Relaxed structures: Bi4Se3

In Bi4Se3, every Se atom was replaced by S or Te. Each began in the structure of Bi4Se3, and the atoms and the lattice relaxed within its symmetry.

Bi4Se3 (R-3m), relaxed in rVV10:
{"group": "R-3m", "cell": {"a": 4.357, "c": 81.683}, "sites": [["Bi", "6c", 0, 0, 0.038], ["Bi", "6c", 0, 0, 0.2465], ["Bi", "6c", 0, 0, 0.3169], ["Bi", "6c", 0, 0, 0.4664], ["Se", "6c", 0, 0, 0.1094], ["Se", "6c", 0, 0, 0.1819], ["Se", "6c", 0, 0, 0.4011]]}

Bi4S3 (R-3m), relaxed in rVV10:
{"group": "R-3m", "cell": {"a": 4.245, "c": 79.407}, "sites": [["Bi", "6c", 0, 0, 0.0406], ["Bi", "6c", 0, 0, 0.2444], ["Bi", "6c", 0, 0, 0.3158], ["Bi", "6c", 0, 0, 0.4674], ["S", "6c", 0, 0, 0.1107], ["S", "6c", 0, 0, 0.1824], ["S", "6c", 0, 0, 0.4042]]}

Bi4Te3 (R-3m), relaxed in rVV10:
{"group": "R-3m", "cell": {"a": 4.543, "c": 85.674}, "sites": [["Bi", "6c", 0, 0, 0.0342], ["Bi", "6c", 0, 0, 0.2497], ["Bi", "6c", 0, 0, 0.3186], ["Bi", "6c", 0, 0, 0.4645], ["Te", "6c", 0, 0, 0.1071], ["Te", "6c", 0, 0, 0.1823], ["Te", "6c", 0, 0, 0.3968]]}

Bi4S3 (R-3m), held on the lattice of Bi4Se3, relaxed in r2SCAN+D3(BJ):
{"group": "R-3m", "cell": {"a": 4.264, "c": 82.117}, "sites": [["Bi", "6c", 0, 0, 0.0393], ["Bi", "6c", 0, 0, 0.2451], ["Bi", "6c", 0, 0, 0.3151], ["Bi", "6c", 0, 0, 0.4644], ["S", "6c", 0, 0, 0.109], ["S", "6c", 0, 0, 0.1867], ["S", "6c", 0, 0, 0.4052]]}

Bi4S3 (R-3m), held on the lattice of Bi4Se3, relaxed in rVV10:
{"group": "R-3m", "cell": {"a": 4.359, "c": 81.554}, "sites": [["Bi", "6c", 0, 0, 0.0398], ["Bi", "6c", 0, 0, 0.2452], ["Bi", "6c", 0, 0, 0.3153], ["Bi", "6c", 0, 0, 0.4653], ["S", "6c", 0, 0, 0.1092], ["S", "6c", 0, 0, 0.1855], ["S", "6c", 0, 0, 0.4044]]}
